Relaxed structures from a DFT study of interstitial H in amorphous In-Ga-Zn oxide (In:Ga:Zn = 3:1:1)

They can include metastable forms and reference structures, such as a clean host or a free molecule. Learned potentials proposed many of the starting structures, and made any amorphous part.

A periodic cell (Ga14HIn42O98Zn14, charge +1), relaxed in r2SCAN:
169
Lattice="12.9744 0 0 0 12.9744 0 0 0 12.9744" pbc="T T T"
Ga 11.984 4.244 0.043
O 9.035 6.674 0.067
O 3.005 7.821 0.087
O 1.597 0.763 0.26
In 3.339 1.95 0.536
In 1.131 6.847 0.479
O 4.623 0.364 0.6
O 10.113 4.241 0.597
O 8.038 1.544 0.67
O 11.898 2.407 0.695
O 5.155 3.198 0.655
In 10.534 11.88 0.716
O 0.307 5.002 1.094
O 12.312 10.701 1.117
In 1.001 12.054 1.227
In 9.92 2.229 1.336
Zn 5.017 5.128 1.347
O 5.836 7.44 1.267
In 6.186 9.582 1.441
O 2.449 10.653 1.402
H 8.84 10.188 1.479
O 11.64 7.344 1.591
Zn 9 5.436 1.668
In 6.936 2.922 1.806
O 6.981 5.03 1.8
Zn 3.8 7.569 1.879
O 9.516 10.415 2.133
O 3.422 5.676 2.241
O 10.228 0.248 2.294
O 6.798 11.573 2.257
O 1.296 7.759 2.38
In 5.284 12.904 2.444
O 2.788 2.277 2.484
In 12.631 9.05 2.508
Zn 12.209 5.721 2.614
O 4.373 9.256 2.719
O 8.8 3.05 2.916
Zn 6.903 6.819 2.917
O 8.935 6.686 3.121
O 0.441 12.847 3.12
O 5.888 1.746 3.194
In 2.445 4.131 3.243
O 7.133 8.908 3.221
Ga 3.033 10.469 3.2
In 8.553 12.113 3.279
O 3.538 12.308 3.41
Zn 11.613 0.468 3.698
In 9.183 8.804 3.722
O 1.228 10.099 3.835
In 2.074 0.932 3.946
O 11.104 4.737 3.858
O 0.776 5.198 3.914
Zn 1.612 6.904 4.088
O 11.31 8.78 4.089
Zn 5.262 8.692 4.421
Ga 5.158 2.452 4.702
O 4.123 3.996 4.675
O 6.008 6.787 4.68
O 8.485 0.535 4.787
O 1.408 2.758 4.827
O 8.955 10.674 4.812
O 11.259 1.962 4.92
In 9.121 2.543 4.904
In 9.75 5.912 4.903
O 3.305 7.463 4.872
Ga 0.339 11.366 4.912
O 11.573 11.908 4.91
In 12.529 3.772 5.04
O 3.744 10.276 5.147
O 3.818 1.334 5.309
Zn 4.175 12.344 5.405
In 4.341 5.837 5.647
O 9.029 7.804 5.616
O 1.586 12.529 5.62
O 6.623 2.548 5.816
O 8.573 4.441 5.816
In 2.161 9.029 5.845
O 0.741 7.407 5.922
Zn 7.373 10.585 5.859
O 6.023 11.987 5.871
In 11.778 8.278 6.038
O 6.21 9.095 6.27
In 7.221 7.263 6.436
O 0.351 10.073 6.353
In 10.233 11.359 6.411
In 2.743 2.852 6.491
O 11.16 6.302 6.477
In 7.36 0.564 6.595
Ga 7.034 4.066 6.799
O 2.594 5.074 6.884
In 11.443 1.462 7.065
O 9.272 1.839 7.096
O 12.377 3.361 7.071
O 5.929 5.592 7.101
In 4.811 10.334 7.203
Zn 0.923 6.033 7.267
O 8.359 11.682 7.342
Ga 1.994 12.686 7.414
O 10.88 9.593 7.451
O 3.783 12.184 7.504
O 3.252 9.045 7.611
O 1.679 1.483 7.666
O 4.38 3.344 7.735
O 11.483 12.452 7.792
O 8.136 6.669 8.241
In 10.197 6.229 8.312
In 12.767 10.348 8.365
O 6.431 0.846 8.459
O 7.229 3.6 8.576
Ga 3.416 4.778 8.653
O 12.806 5.733 8.785
O 1.369 11.626 8.805
Ga 5.551 2.56 9.122
In 9.167 2.55 9.122
Ga 2.571 8.374 9.13
O 5.8 10.701 9.077
O 11.365 1.864 9.225
In 12.369 3.735 9.169
O 3.114 6.585 9.218
O 0.749 8.601 9.223
Zn 10.074 9.303 9.278
In 7.724 11.835 9.347
O 1.87 3.851 9.414
O 10.262 4.456 9.392
In 6.632 5.703 9.39
In 4.802 12.68 9.353
Zn 2.24 1.912 9.493
O 10.815 7.622 9.7
O 4.057 1.55 9.76
O 9.025 0.383 9.926
O 4.825 4.626 9.934
O 11.509 10.711 10.039
In 11.062 12.838 9.958
O 8.479 9.999 10.065
In 12.746 7.032 10.398
O 0.948 0.804 10.458
O 5.863 7.426 10.59
O 3.529 8.936 10.623
Ga 1.778 12.151 10.571
In 5.761 9.474 10.81
O 3.552 11.864 10.881
O 6.185 2.574 10.96
O 6.48 12.542 10.985
O 9.177 2.716 11.212
Ga 1.706 4.229 11.231
O 7.589 5.362 11.171
In 3.799 6.796 11.261
O 12.939 3.518 11.408
In 9.497 4.783 11.51
O 1.637 6.023 11.506
In 7.707 1.221 11.622
Ga 5.035 3.79 11.75
O 11.428 5.829 11.893
Ga 8.793 9.959 11.896
In 12.278 10.082 11.906
O 1.185 10.976 11.881
O 3.103 3.341 11.978
O 11.66 12.716 12.048
In 12.932 1.443 12.168
O 12.913 8.125 12.201
Zn 5.034 12.173 12.211
O 5.015 5.562 12.411
O 10.403 9.155 12.375
In 6.949 6.846 12.506
O 7.295 9.071 12.487
In 2.922 9.863 12.478
O 8.894 11.652 12.539
O 4.995 10.262 12.697
Ga 10.761 7.374 12.925

A periodic cell (Ga14HIn42O98Zn14, charge +1), relaxed in HSE06:
169
Lattice="12.9744 0 0 0 12.9744 0 0 0 12.9744" pbc="T T T"
Ga 11.962 4.253 0.026
O 8.984 6.69 0.105
O 3.002 7.813 0.102
O 1.562 0.776 0.298
In 3.324 1.943 0.548
In 1.122 6.856 0.468
O 4.579 0.342 0.61
O 8.044 1.581 0.63
O 5.154 3.174 0.641
O 10.089 4.246 0.572
O 11.872 2.42 0.666
In 10.552 11.894 0.716
O 0.267 5.032 1.07
O 12.315 10.705 1.105
In 1.006 12.054 1.247
In 9.915 2.233 1.324
Zn 5.025 5.099 1.335
O 5.861 7.444 1.254
In 6.193 9.584 1.435
O 2.442 10.655 1.41
H 8.884 10.223 1.483
O 11.604 7.367 1.579
Zn 8.961 5.426 1.671
In 6.933 2.904 1.804
O 6.96 4.995 1.853
Zn 3.843 7.545 1.865
O 9.537 10.417 2.164
O 10.227 0.248 2.288
O 3.449 5.66 2.261
O 6.799 11.58 2.267
O 1.219 7.729 2.383
In 5.278 12.894 2.434
O 2.782 2.276 2.491
In 12.596 9.049 2.51
Zn 12.217 5.738 2.613
O 4.374 9.252 2.708
O 8.805 3.022 2.904
Zn 6.908 6.825 2.923
O 8.935 6.678 3.137
O 0.459 12.851 3.128
O 5.878 1.735 3.18
O 7.141 8.918 3.204
Ga 3.032 10.457 3.204
In 2.474 4.122 3.259
In 8.558 12.098 3.287
O 3.555 12.294 3.421
Zn 11.615 0.448 3.705
In 9.173 8.8 3.737
O 1.226 10.093 3.831
O 11.133 4.769 3.893
O 0.803 5.163 3.908
In 2.088 0.926 3.955
Zn 1.591 6.894 4.09
O 11.302 8.765 4.103
Zn 5.266 8.719 4.421
Ga 5.166 2.438 4.698
O 4.138 3.985 4.679
O 5.981 6.817 4.675
O 8.478 0.532 4.78
O 1.423 2.741 4.844
O 8.961 10.675 4.829
O 11.254 1.961 4.918
In 9.123 2.53 4.888
In 9.746 5.912 4.915
O 3.277 7.439 4.886
Ga 0.361 11.356 4.923
O 11.596 11.896 4.924
In 12.544 3.749 5.028
O 3.752 10.246 5.149
O 3.827 1.328 5.306
Zn 4.185 12.329 5.411
In 4.34 5.83 5.629
O 8.987 7.791 5.609
O 1.607 12.52 5.622
O 6.622 2.534 5.814
O 8.572 4.421 5.787
O 0.735 7.404 5.938
In 2.176 9.009 5.859
Zn 7.39 10.592 5.898
O 6.03 11.983 5.896
In 11.79 8.278 6.045
O 6.216 9.105 6.293
In 7.19 7.264 6.427
O 0.388 10.068 6.362
In 10.246 11.365 6.415
In 2.765 2.844 6.496
O 11.116 6.342 6.506
In 7.367 0.559 6.593
Ga 7.039 4.058 6.782
O 2.613 5.064 6.887
In 11.419 1.48 7.065
O 9.266 1.849 7.092
O 12.371 3.357 7.059
O 5.928 5.577 7.06
In 4.818 10.324 7.223
Zn 0.955 6.038 7.29
O 10.916 9.615 7.44
O 8.378 11.699 7.356
Ga 2.01 12.685 7.414
O 3.792 12.162 7.512
O 3.257 9.048 7.626
O 1.722 1.479 7.668
O 4.385 3.341 7.743
O 11.461 12.484 7.788
O 8.09 6.665 8.228
In 10.136 6.249 8.314
In 12.799 10.337 8.366
O 6.441 0.841 8.452
O 7.228 3.605 8.559
Ga 3.416 4.775 8.656
O 12.851 5.719 8.816
O 1.361 11.646 8.805
Ga 5.558 2.552 9.104
In 9.167 2.562 9.101
Ga 2.574 8.369 9.141
O 5.809 10.696 9.099
O 11.36 1.879 9.221
In 12.348 3.748 9.152
O 3.105 6.585 9.224
O 0.753 8.592 9.208
Zn 10.118 9.334 9.279
In 4.815 12.679 9.344
O 1.889 3.845 9.422
O 10.256 4.472 9.368
In 6.612 5.698 9.384
In 7.73 11.845 9.359
Zn 2.258 1.911 9.5
O 4.079 1.541 9.749
O 10.823 7.628 9.659
O 9.029 0.388 9.936
O 4.819 4.65 9.933
In 11.057 12.846 9.947
O 11.559 10.729 10.04
O 8.537 10.046 10.063
In 12.726 7.04 10.389
O 0.982 0.808 10.49
O 5.831 7.431 10.589
O 3.509 8.929 10.645
Ga 1.787 12.145 10.573
In 5.713 9.47 10.819
O 6.182 2.607 10.94
O 3.564 11.869 10.855
O 6.488 12.571 10.987
O 7.623 5.433 11.134
O 9.146 2.743 11.167
Ga 1.698 4.223 11.229
In 3.786 6.783 11.267
O 12.928 3.526 11.402
In 9.486 4.78 11.494
O 1.659 6.007 11.527
In 7.688 1.263 11.594
Ga 5.007 3.782 11.744
O 11.385 5.852 11.885
Ga 8.799 9.945 11.893
In 12.294 10.066 11.906
O 1.197 10.97 11.882
O 3.089 3.323 11.986
O 11.634 12.751 12.036
In 12.929 1.447 12.169
O 0 8.135 12.161
Zn 5.027 12.18 12.199
O 10.416 9.126 12.333
O 5.02 5.554 12.404
O 7.274 9.081 12.447
In 6.935 6.871 12.477
In 2.912 9.846 12.505
O 8.897 11.596 12.612
O 4.981 10.264 12.703
Ga 10.703 7.362 12.941

A periodic cell (Ga14HIn42O98Zn14, charge +1), relaxed in r2SCAN:
169
Lattice="12.9744 0 0 0 12.9744 0 0 0 12.9744" pbc="T T T"
Ga 11.984 4.248 0.025
O 9.046 6.679 0.023
O 3 7.83 0.097
O 1.561 0.791 0.257
O 4.573 0.382 0.55
In 3.302 1.979 0.506
In 1.126 6.855 0.484
O 5.16 3.192 0.641
O 10.114 4.253 0.606
O 8.012 1.534 0.68
O 11.897 2.421 0.651
In 10.427 11.735 0.785
O 0.301 5.007 1.085
O 12.314 10.677 1.124
In 0.935 12.081 1.199
In 9.92 2.214 1.289
Zn 5.009 5.108 1.346
O 5.859 7.489 1.279
O 2.413 10.702 1.347
In 6.269 9.642 1.495
O 11.574 7.322 1.614
Zn 9.01 5.464 1.661
In 6.951 2.951 1.802
O 6.971 5.059 1.789
Zn 3.854 7.571 1.867
O 3.418 5.677 2.229
O 9.447 10.482 2.177
O 10.285 0.291 2.253
In 5.227 0.019 2.396
O 1.244 7.771 2.376
O 2.821 2.261 2.484
In 12.566 9.034 2.49
O 6.695 11.614 2.518
Zn 12.185 5.695 2.599
O 4.351 9.277 2.709
O 8.82 3.086 2.875
Zn 6.889 6.849 2.939
O 8.911 6.736 3.09
Ga 3.009 10.476 3.095
O 0.467 12.816 3.148
O 5.886 1.792 3.19
In 2.466 4.12 3.247
O 7.064 8.932 3.319
In 8.643 12.087 3.28
O 3.545 12.272 3.423
In 9.174 8.903 3.632
Zn 11.618 0.473 3.682
In 2.099 0.92 3.948
O 11.094 4.744 3.884
O 0.776 5.166 3.892
O 1.296 10.085 3.867
Zn 1.576 6.888 4.062
O 11.301 8.798 4.1
Zn 5.261 8.758 4.439
H 6.372 12.015 4.573
Ga 5.169 2.446 4.725
O 4.122 3.988 4.696
O 5.973 6.829 4.702
O 8.575 0.572 4.767
In 9.188 2.599 4.848
O 1.424 2.74 4.828
O 3.267 7.441 4.838
O 11.299 1.974 4.923
In 9.742 5.975 4.872
O 8.934 10.684 4.904
Ga 0.361 11.376 4.897
O 11.604 11.944 4.933
In 12.544 3.777 5.047
O 3.845 1.299 5.315
O 3.867 10.214 5.266
Zn 4.111 12.258 5.423
O 6.148 12.106 5.518
O 9.007 7.855 5.57
O 1.667 12.476 5.62
In 4.325 5.848 5.653
O 6.646 2.56 5.816
O 8.578 4.473 5.779
In 2.134 9.019 5.776
O 0.707 7.394 5.902
In 11.754 8.289 6.04
Zn 7.437 10.499 6.044
O 0.337 10.074 6.344
In 7.233 7.252 6.421
O 6.229 9.106 6.416
In 10.256 11.363 6.418
In 2.759 2.844 6.486
O 11.13 6.318 6.478
In 7.503 0.659 6.6
Ga 7.061 4.082 6.79
O 2.594 5.079 6.894
In 11.466 1.463 7.076
O 9.31 1.893 7.097
O 12.418 3.354 7.082
O 5.934 5.59 7.098
Zn 0.912 6.032 7.254
In 4.692 10.137 7.35
O 8.33 11.725 7.356
Ga 2.051 12.656 7.414
O 10.867 9.594 7.473
O 3.864 12.111 7.473
O 3.11 8.909 7.614
O 1.729 1.446 7.661
O 4.387 3.342 7.724
O 11.47 12.457 7.809
O 8.136 6.659 8.235
In 10.193 6.23 8.317
O 6.422 0.824 8.386
In 12.764 10.348 8.362
O 7.248 3.59 8.564
Ga 3.425 4.764 8.656
O 12.801 5.743 8.783
O 1.413 11.589 8.782
Ga 5.564 2.561 9.108
In 9.185 2.568 9.147
O 5.787 10.669 9.093
O 11.375 1.86 9.243
In 12.373 3.741 9.178
Ga 2.495 8.309 9.187
O 3.12 6.55 9.265
O 0.693 8.604 9.293
Zn 10.062 9.304 9.318
In 4.825 12.674 9.34
O 1.876 3.843 9.406
O 10.265 4.461 9.403
In 6.641 5.704 9.393
In 7.727 11.826 9.369
Zn 2.246 1.908 9.497
O 4.069 1.539 9.733
O 10.773 7.61 9.732
O 9.011 0.411 9.887
O 4.856 4.594 9.921
O 11.497 10.71 10.023
In 11.037 12.829 9.995
O 8.45 9.992 10.093
O 0.953 0.788 10.441
In 12.7 7.016 10.425
O 5.873 7.427 10.608
O 3.524 8.928 10.615
Ga 1.78 12.136 10.552
O 6.207 2.544 10.947
In 5.795 9.473 10.854
O 3.555 11.854 10.851
O 6.463 12.544 10.961
O 9.202 2.709 11.244
Ga 1.706 4.247 11.219
O 7.564 5.333 11.189
In 3.81 6.803 11.288
O 12.948 3.52 11.387
In 9.487 4.795 11.528
O 1.618 6.039 11.511
In 7.735 1.19 11.632
Ga 5.072 3.785 11.739
O 1.188 10.955 11.846
O 11.426 5.821 11.888
In 12.264 10.115 11.904
O 3.115 3.362 11.952
Ga 8.766 10.016 11.95
In 12.894 1.424 12.133
O 11.669 12.647 12.079
O 12.828 8.119 12.243
Zn 5.014 12.173 12.188
O 5.021 5.561 12.417
O 10.384 9.212 12.393
O 8.905 11.771 12.4
In 6.953 6.847 12.526
O 7.286 9.097 12.513
In 2.933 9.871 12.466
O 5.004 10.281 12.725
Ga 10.77 7.412 12.914

A periodic cell (Ga14HIn42O98Zn14, charge +1), relaxed in HSE06:
169
Lattice="12.9744 0 0 0 12.9744 0 0 0 12.9744" pbc="T T T"
Ga 11.961 4.255 0.006
O 9.003 6.687 0.037
O 2.991 7.825 0.113
O 1.53 0.8 0.295
In 3.292 1.969 0.522
In 1.113 6.865 0.472
O 4.538 0.36 0.57
O 8.021 1.573 0.64
O 11.869 2.43 0.616
O 5.159 3.171 0.628
O 10.092 4.256 0.586
In 10.43 11.734 0.794
O 0.259 5.037 1.06
O 12.314 10.678 1.113
In 0.932 12.081 1.217
In 9.918 2.213 1.283
Zn 5.017 5.082 1.335
O 5.882 7.49 1.267
O 2.4 10.705 1.347
In 6.267 9.64 1.482
O 11.515 7.331 1.601
Zn 8.975 5.466 1.656
In 6.949 2.934 1.801
O 6.954 5.026 1.84
Zn 3.886 7.55 1.858
O 10.289 0.288 2.249
O 3.444 5.662 2.248
O 9.505 10.479 2.221
In 5.236 0 2.394
O 1.148 7.747 2.377
O 2.806 2.264 2.49
In 12.495 9.021 2.471
O 6.723 11.623 2.488
Zn 12.183 5.704 2.595
O 4.349 9.276 2.699
O 8.824 3.05 2.867
Zn 6.894 6.854 2.947
O 8.908 6.728 3.105
Ga 3.006 10.47 3.084
O 5.877 1.779 3.174
O 0.489 12.813 3.159
In 2.493 4.115 3.264
O 7.071 8.95 3.297
In 8.658 12.067 3.294
O 3.566 12.256 3.429
Zn 11.624 0.449 3.692
In 9.165 8.897 3.657
O 11.119 4.771 3.919
O 0.798 5.132 3.886
O 1.327 10.075 3.888
In 2.115 0.916 3.958
Zn 1.539 6.883 4.064
O 11.294 8.772 4.116
Zn 5.278 8.794 4.434
H 6.399 12.037 4.59
Ga 5.18 2.431 4.718
O 4.141 3.979 4.697
O 5.945 6.871 4.7
O 8.578 0.565 4.767
In 9.194 2.586 4.833
O 1.442 2.726 4.847
O 3.231 7.414 4.844
O 11.296 1.97 4.923
In 9.737 5.974 4.885
O 8.945 10.684 4.925
Ga 0.392 11.362 4.91
O 11.633 11.921 4.943
In 12.56 3.754 5.037
O 3.855 1.293 5.309
O 3.902 10.186 5.292
Zn 4.123 12.239 5.428
O 6.165 12.115 5.527
In 4.323 5.845 5.631
O 8.963 7.836 5.565
O 1.693 12.471 5.624
O 6.646 2.545 5.813
O 8.58 4.45 5.754
In 2.156 9.004 5.782
O 0.704 7.391 5.922
In 11.774 8.289 6.049
Zn 7.453 10.518 6.08
In 7.202 7.258 6.419
O 0.374 10.067 6.357
In 10.274 11.371 6.422
In 2.783 2.834 6.49
O 11.087 6.359 6.506
O 6.252 9.122 6.461
In 7.52 0.662 6.605
Ga 7.065 4.075 6.771
O 2.616 5.069 6.896
In 11.445 1.483 7.08
O 9.305 1.902 7.098
O 12.409 3.353 7.074
O 5.932 5.575 7.052
Zn 0.943 6.033 7.274
In 4.698 10.123 7.372
O 8.35 11.745 7.375
Ga 2.072 12.656 7.415
O 10.902 9.615 7.458
O 3.877 12.092 7.48
O 3.108 8.92 7.632
O 1.772 1.443 7.663
O 4.392 3.339 7.735
O 11.447 12.492 7.804
O 8.091 6.649 8.225
In 10.136 6.246 8.318
O 6.43 0.819 8.38
In 12.796 10.337 8.363
O 7.245 3.594 8.547
Ga 3.424 4.763 8.659
O 12.844 5.731 8.812
O 1.406 11.61 8.782
Ga 5.571 2.548 9.089
In 9.188 2.583 9.129
O 5.789 10.666 9.118
O 11.371 1.874 9.242
In 12.352 3.755 9.166
Ga 2.494 8.306 9.198
O 3.11 6.554 9.271
O 0.695 8.598 9.291
Zn 10.1 9.332 9.308
In 4.837 12.671 9.335
O 1.896 3.839 9.416
O 10.259 4.477 9.381
In 6.62 5.695 9.388
In 7.734 11.839 9.385
Zn 2.266 1.909 9.503
O 4.09 1.528 9.723
O 10.777 7.617 9.694
O 9.013 0.42 9.899
O 4.845 4.625 9.922
O 11.538 10.726 10.017
In 11.031 12.837 9.988
O 8.496 10.028 10.079
In 12.678 7.022 10.416
O 0.99 0.794 10.473
O 5.845 7.436 10.613
O 3.505 8.919 10.639
Ga 1.787 12.131 10.555
O 3.564 11.858 10.833
O 6.198 2.578 10.927
In 5.746 9.472 10.864
O 6.47 12.574 10.964
O 9.169 2.741 11.202
Ga 1.699 4.242 11.218
O 7.582 5.389 11.158
In 3.795 6.79 11.293
O 12.939 3.527 11.378
In 9.469 4.796 11.519
O 1.636 6.027 11.529
In 7.714 1.239 11.605
Ga 5.04 3.779 11.734
O 1.196 10.943 11.839
O 11.385 5.837 11.872
Ga 8.772 10.008 11.934
In 12.272 10.106 11.897
O 3.099 3.344 11.964
In 12.895 1.424 12.133
O 11.66 12.668 12.059
O 12.852 8.12 12.218
Zn 5.007 12.185 12.18
O 5.02 5.556 12.411
O 10.39 9.19 12.357
O 8.919 11.738 12.432
In 6.939 6.873 12.495
O 7.27 9.115 12.483
In 2.922 9.857 12.485
O 4.987 10.286 12.727
Ga 10.723 7.401 12.91

A periodic cell (Ga14HIn42O98Zn14, charge +1), relaxed in r2SCAN:
169
Lattice="12.9744 0 0 0 12.9744 0 0 0 12.9744" pbc="T T T"
Ga 11.99 4.221 0.024
O 9.089 6.761 0.031
O 2.913 7.836 0.089
O 1.591 0.77 0.287
In 3.324 1.986 0.541
In 1.003 6.875 0.461
O 4.644 0.427 0.588
O 10.106 4.225 0.559
O 7.992 1.576 0.681
O 11.879 2.392 0.665
O 5.16 3.267 0.676
In 10.434 11.703 0.806
O 5.694 7.535 1.006
O 0.317 4.971 1.083
O 12.347 10.681 1.148
In 9.901 2.198 1.314
Zn 5.01 5.223 1.298
In 0.996 12.06 1.257
In 6.246 9.74 1.394
O 2.47 10.675 1.422
O 11.775 7.324 1.515
Zn 9.074 5.491 1.572
In 6.936 2.989 1.807
O 6.977 5.143 1.841
H 6.252 7.551 1.807
Zn 3.503 7.661 1.984
O 9.421 10.441 2.155
O 10.243 0.265 2.259
O 3.464 5.721 2.27
In 5.281 0.011 2.449
O 1.373 7.756 2.396
O 6.713 11.566 2.393
O 2.793 2.302 2.493
In 12.675 9.059 2.527
Zn 12.217 5.679 2.608
O 4.388 9.261 2.716
O 8.796 3.084 2.893
O 7.083 8.596 3.014
O 9.105 6.633 3.089
O 0.445 12.846 3.15
O 5.875 1.825 3.195
In 2.487 4.163 3.246
Ga 3.069 10.506 3.224
Zn 7.164 6.464 3.295
In 8.6 12.04 3.275
O 3.542 12.353 3.411
In 9.184 8.834 3.56
Zn 11.584 0.444 3.677
O 1.24 10.111 3.834
O 11.138 4.705 3.871
O 0.792 5.188 3.91
In 2.076 0.95 3.95
O 11.323 8.686 4.046
Zn 1.599 6.891 4.137
Zn 5.301 8.595 4.347
O 8.463 0.518 4.748
Ga 5.16 2.489 4.726
O 4.125 4.029 4.705
O 1.431 2.766 4.841
O 6.018 6.715 4.766
O 8.922 10.594 4.841
O 11.254 1.939 4.912
In 9.113 2.533 4.871
In 9.835 5.924 4.93
O 3.33 7.464 4.877
Ga 0.336 11.391 4.891
O 11.549 11.869 4.88
In 12.547 3.727 5.034
O 3.702 10.328 5.151
O 3.825 1.357 5.317
Zn 4.172 12.378 5.412
O 8.982 7.791 5.497
O 1.552 12.564 5.63
In 4.32 5.838 5.739
O 6.64 2.569 5.816
O 8.572 4.464 5.768
In 2.167 9.043 5.842
O 0.751 7.417 5.921
Zn 7.354 10.594 5.872
O 6.004 11.987 5.908
In 11.788 8.312 6.011
O 6.181 9.081 6.194
O 0.343 10.077 6.334
In 10.224 11.325 6.398
In 2.74 2.853 6.513
O 11.185 6.347 6.508
In 7.255 7.298 6.487
In 7.369 0.571 6.579
Ga 7.07 4.08 6.802
O 2.579 5.096 6.921
In 11.423 1.44 7.056
O 9.264 1.846 7.07
O 12.372 3.34 7.069
O 5.957 5.609 7.16
In 4.804 10.341 7.164
Zn 0.887 6.035 7.263
O 8.357 11.686 7.326
Ga 1.973 12.696 7.419
O 10.87 9.566 7.454
O 3.759 12.188 7.497
O 3.284 9.007 7.597
O 1.685 1.493 7.699
O 4.383 3.36 7.719
O 11.469 12.433 7.772
In 10.238 6.228 8.345
O 8.182 6.695 8.261
In 12.766 10.328 8.35
O 6.439 0.87 8.441
O 7.262 3.607 8.576
Ga 3.428 4.766 8.682
O 12.78 5.71 8.779
O 1.353 11.618 8.796
O 5.798 10.702 9.03
In 9.161 2.52 9.118
Ga 5.572 2.594 9.147
Ga 2.608 8.355 9.126
O 11.368 1.832 9.22
In 12.384 3.697 9.169
O 0.781 8.567 9.176
O 3.172 6.57 9.269
Zn 10.066 9.3 9.306
In 7.716 11.831 9.319
In 4.812 12.705 9.308
O 1.88 3.856 9.433
O 10.276 4.425 9.373
In 6.642 5.71 9.376
Zn 2.258 1.915 9.526
O 10.814 7.624 9.744
O 4.08 1.575 9.769
O 9.022 0.379 9.879
O 4.882 4.551 9.913
O 11.508 10.695 10.001
In 11.047 12.81 9.963
O 8.477 10.021 10.077
In 12.766 7.033 10.372
O 0.964 0.799 10.473
O 5.892 7.461 10.562
O 3.541 8.942 10.632
Ga 1.785 12.141 10.552
In 5.752 9.523 10.789
O 3.563 11.88 10.831
O 6.23 2.549 10.99
O 6.465 12.519 10.955
O 7.654 5.382 11.135
O 9.205 2.675 11.212
Ga 1.695 4.239 11.249
In 3.794 6.828 11.315
O 12.947 3.486 11.4
In 9.544 4.743 11.467
O 1.597 6.041 11.506
In 7.75 1.145 11.642
Ga 5.072 3.781 11.753
O 11.451 5.813 11.878
Ga 8.767 10.081 11.927
In 12.263 10.19 11.907
O 1.217 10.966 11.868
O 3.116 3.377 11.988
O 11.683 12.591 12.063
In 12.904 1.381 12.175
O 12.797 8.163 12.156
Zn 4.989 12.241 12.176
O 5.071 5.578 12.355
In 7.044 6.928 12.381
O 10.384 9.283 12.409
O 8.892 11.823 12.435
O 7.281 9.146 12.463
In 2.932 9.879 12.497
O 4.989 10.326 12.682
Ga 10.827 7.459 12.851
